Relaxed surfaces of MoKN2 (I-42d)

Miller indices refer to the conventional cell with roughly a = 5.7 Å, c = 8.7 Å. A slab's termination, or an adsorbate's site, needn't be the most stable one. Unless it was free, the lattice is the bulk crystal's, which may come from another functional.

A (101) slab (6 K, 6 Mo and 12 N atoms), relaxed in r2SCAN with the first 8 atoms held:
24
Lattice="5.7739 0 0 -2.8869 5.1813 0 0 0 29.3444" pbc="T T F"
N 0.56 3.84 12.575
K 2.887 2.142 13.174
Mo 0 3.928 14.373
N -1.443 5.134 14.506
N -0.56 2.231 14.972
N 1.443 4.509 15.437
Mo 0 0.534 15.571
K 2.887 2.32 16.77
N 3.299 1.885 8.034
K 5.582 0.276 8.073
Mo 2.813 2.121 9.648
N 1.436 3.483 9.729
N 2.242 0.465 10.457
N -1.441 2.736 10.669
Mo -0.02 3.918 10.781
K -0.083 0.441 11.911
N 0.442 0.637 17.386
K 0.313 4.042 17.985
Mo 0.468 0.626 19.268
N 2.275 0.899 19.73
N 2.709 4.063 19.714
N -0.591 2.098 19.824
Mo 3.37 2.365 20.055
K 0.489 4.126 21.528

A (101) slab (12 K, 12 Mo and 24 N atoms), relaxed in r2SCAN with the first 18 atoms held:
48
Lattice="5.7739 0 0 0 10.3627 0 0 0 29.9437" pbc="T T F"
N 0.56 3.84 12.575
N 3.447 9.021 12.575
K 2.887 2.142 13.174
K 0 7.323 13.174
Mo 0 3.928 14.373
Mo 2.887 9.11 14.373
N 4.33 5.134 14.506
N 1.443 10.315 14.506
N 5.213 2.231 14.972
N 2.327 7.412 14.972
N 1.443 4.509 15.437
N 4.33 9.691 15.437
Mo 0 0.534 15.571
Mo 2.887 5.715 15.571
K 2.887 2.32 16.77
K 0 7.501 16.77
N 0.56 0.622 17.369
N 3.447 5.804 17.369
N 0.425 7.644 8.04
K 2.625 5.864 8.21
K 0.71 0.284 8.334
Mo 5.708 7.468 9.665
Mo 3.574 2.232 9.843
N 3.811 7.854 9.835
N 5.395 2.488 9.912
N 3.044 0.492 10.205
N 2.432 3.657 10.219
N 0.18 5.65 10.238
Mo 0.627 3.913 10.693
N 0.995 8.65 10.772
Mo 2.818 9.056 10.795
K 3.309 5.677 11.854
K 5.707 0.517 12.019
K 5.707 3.945 17.924
K 3.309 9.148 18.089
Mo 2.818 5.768 19.149
N 0.995 6.174 19.172
Mo 0.627 0.549 19.25
N 2.432 0.805 19.725
N 3.044 3.97 19.739
N 0.18 9.174 19.706
N 5.395 1.974 20.031
Mo 3.574 2.23 20.101
N 3.811 6.971 20.109
Mo 5.708 7.357 20.279
K 0.71 4.178 21.609
K 2.625 8.96 21.734
N 0.425 7.18 21.904

A (213) slab (12 K, 12 Mo and 24 N atoms), relaxed in r2SCAN with the first 18 atoms held:
48
Lattice="5.9313 0 0 2.8103 12.6012 0 0 0 27.1282" pbc="T T F"
N 5.892 5.448 11.618
Mo 3.276 0.592 11.672
K 6.242 2.576 12.152
K 3.276 4.56 12.631
N 2.926 10.187 12.764
N 2.066 7.219 12.978
Mo 6.242 6.545 13.111
N 5.032 7.99 13.165
N 3.081 0.783 13.537
Mo 3.276 8.529 13.591
K 6.242 10.513 14.071
K 3.276 12.497 14.55
N 6.047 5.522 14.683
N 5.187 2.555 14.898
Mo 3.432 1.88 15.03
N 2.222 3.325 15.084
Mo 6.397 3.864 15.51
N 3.081 8.72 15.456
K 5.897 2.737 7.427
N 3.087 2.069 7.916
K 6.527 12.039 8.643
K 2.97 7.015 8.887
N 6.013 6.937 9.041
N 1.406 4.247 9.119
N 4.366 4.454 9.106
Mo 2.965 3.212 9.226
Mo 5.913 5.344 9.718
N 2.639 10.295 9.792
K 6.197 9.042 10.768
N 2.987 2.272 10.925
N 4.967 11.863 11.013
Mo 3.126 11.228 11.167
N 5.045 0.104 11.376
K 3.236 5.999 15.621
N 3.173 1.02 16.707
N 5.001 10.563 16.928
N 8.032 11.116 16.951
Mo 3.363 9.707 17.05
Mo 6.34 11.833 17.07
N 6.23 3.591 17.461
N 5.079 6.678 17.648
K 0.513 0.887 18.013
Mo 6.349 5.36 17.984
K 3.326 3.384 18.247
N 2.14 5.936 18.407
Mo 3.587 7.093 18.624
N 3.224 8.893 18.789
K 6.36 9.004 19.135

A (301) slab (24 K, 24 Mo and 48 N atoms), relaxed in r2SCAN with the first 34 atoms held:
96
Lattice="5.7739 0 0 0 26.453 0 0 0 26.8293" pbc="T T F"
N 2.327 11.862 11.536
N 5.213 25.088 11.536
K 2.887 6.298 11.771
K 0 19.525 11.771
N 4.33 9.57 11.929
N 1.443 22.796 11.929
Mo 0 8.398 12.241
Mo 2.887 21.624 12.241
N 3.447 2.834 12.476
N 0.56 16.061 12.476
Mo 2.887 10.497 12.71
Mo 0 23.723 12.71
N 1.443 9.325 13.022
N 4.33 22.551 13.022
K 0 12.596 13.18
K 2.887 25.823 13.18
N 5.213 7.033 13.415
N 2.327 20.259 13.415
K 0 1.469 13.649
K 2.887 14.696 13.649
N 1.443 4.741 13.807
N 4.33 17.967 13.807
Mo 2.887 3.569 14.119
Mo 0 16.795 14.119
N 3.447 11.232 14.354
N 0.56 24.458 14.354
Mo 0 5.668 14.589
Mo 2.887 18.895 14.589
N 4.33 4.496 14.901
N 1.443 17.723 14.901
K 2.887 7.767 15.058
K 0 20.994 15.058
N 2.327 2.204 15.293
N 5.213 15.43 15.293
K 2.993 8.259 7.283
N 1.438 5.95 7.811
N 4.544 19.384 7.945
K 5.642 3.169 8.032
N 5.621 8.441 8.025
K 2.814 15.933 8.013
K 3.041 25.749 8.619
Mo 2.718 5.052 8.734
N 3.415 12.575 8.848
Mo 5.691 18.223 8.832
N 0.337 25.596 8.806
Mo 0.164 6.977 8.874
N 4.352 5.868 8.979
Mo 3.192 19.769 9.145
N 1.696 18.646 9.231
K 0.109 22.673 9.399
K 5.625 10.853 9.492
N 5.138 16.614 9.585
N 2.287 3.487 9.696
N 4.468 1.314 10.04
N 1.55 14.531 10.113
Mo 0.053 26.407 10.315
Mo 2.953 13.222 10.358
N 3.458 20.926 10.577
N 0.474 7.467 10.735
Mo 2.964 2.109 10.789
Mo 0.042 15.314 10.798
N 1.648 0.813 11.008
N 4.459 14.129 11.197
K 0.002 4.417 11.322
K 2.958 17.198 11.368
K 0.071 10.094 15.461
K 2.889 22.875 15.507
N 1.572 13.163 15.632
N 4.535 0.026 15.821
Mo 2.929 11.979 16.031
Mo 0.078 25.183 16.04
N 3.361 19.825 16.094
N 0.571 6.366 16.252
Mo 2.94 0.885 16.514
Mo 0.066 14.07 16.472
N 4.437 12.761 16.716
N 1.581 25.978 16.789
N 5.174 23.805 17.133
N 2.251 10.678 17.245
K 2.738 16.439 17.338
K 2.996 4.619 17.43
N 4.583 8.646 17.598
Mo 0.305 7.524 17.685
N 1.466 21.424 17.851
N 3.224 1.696 18.024
Mo 2.804 9.069 17.998
N 0.528 14.717 17.981
Mo 3.051 20.315 17.955
Mo 5.604 22.24 18.096
K 0.154 1.543 18.21
K 5.701 11.359 18.817
N 2.734 18.852 18.804
K 2.755 24.123 18.797
N 1.657 7.908 18.884
N 4.325 21.342 19.018
K 0.107 19.033 19.546

A (112) slab (8 K, 8 Mo and 16 N atoms), relaxed in r2SCAN with the first 14 atoms held:
32
Lattice="5.9313 0 0 0 8.1655 0 0 0 27.4064" pbc="T T F"
N 2.066 0.624 11.647
N 5.032 1.417 11.647
Mo 0.311 0 11.935
Mo 3.276 2.041 11.935
K 0.311 4.083 11.935
K 3.276 6.124 11.935
N 3.081 2.666 13.703
N 0.116 7.541 13.703
N 5.187 4.707 14.609
N 2.222 5.5 14.609
K 3.432 0 14.897
K 0.466 2.041 14.897
Mo 3.432 4.083 14.897
Mo 0.466 6.124 14.897
K 5.757 2.607 7.411
N 3.031 2.674 7.965
N 3.902 5.571 8.604
K 2.741 0.022 8.825
N 0.938 4.574 8.775
Mo 2.77 4.032 8.997
Mo 5.618 5.843 9.163
N 2.916 3.485 10.831
N 5.894 6.744 10.773
N 0.38 6.884 16.566
N 3.153 3.547 16.679
Mo 3.732 1.984 17.526
N 2.593 0.554 17.674
N 5.51 1.597 17.723
Mo 0.759 0.023 17.907
K 0.692 4.435 18.038
N 0.599 7.344 19.399
K 3.673 7.473 19.841
